Relaxed structures from a DFT study of gaseous Ge(NH2)4; name: tetraaminogermane

They can include metastable forms and fragments. An ion may have rearranged or come apart. Learned potentials proposed many of the starting structures.

The neutral form of Ge(NH2)4 (1 Ge, 8 H and 4 N atoms, singlet), relaxed in ωB97X-D3(BJ):
13
pbc="F F F"
Ge 0.001 -0.001 -0.001
N 0.399 0.855 1.567
H -0.318 0.814 2.278
H 1.297 0.625 1.97
N 1.486 0.301 -1.025
H 1.786 1.264 -1.081
H 1.464 -0.106 -1.95
N -1.656 0.655 -0.416
H -1.742 1.662 -0.395
H -2.064 0.293 -1.267
N -0.228 -1.812 -0.126
H -1.02 -2.185 0.379
H 0.595 -2.366 0.067

The cation of Ge(NH2)4 (1 Ge, 8 H and 4 N atoms, charge +1, doublet), relaxed in ωB97X-D3(BJ):
13
pbc="F F F"
Ge 0.195 -0.144 0.144
N -0.628 -0.252 -1.525
H -1.549 -0.671 -1.614
H -0.404 0.368 -2.297
N 1.903 0.261 -0.099
H 2.318 0.233 -1.018
H 2.572 0.107 0.64
N -0.88 1.357 0.407
H -1.874 1.3 0.607
H -0.611 2.255 0.015
N -0.333 -1.412 1.264
H -0.98 -1.209 2.011
H 0.27 -2.194 1.467
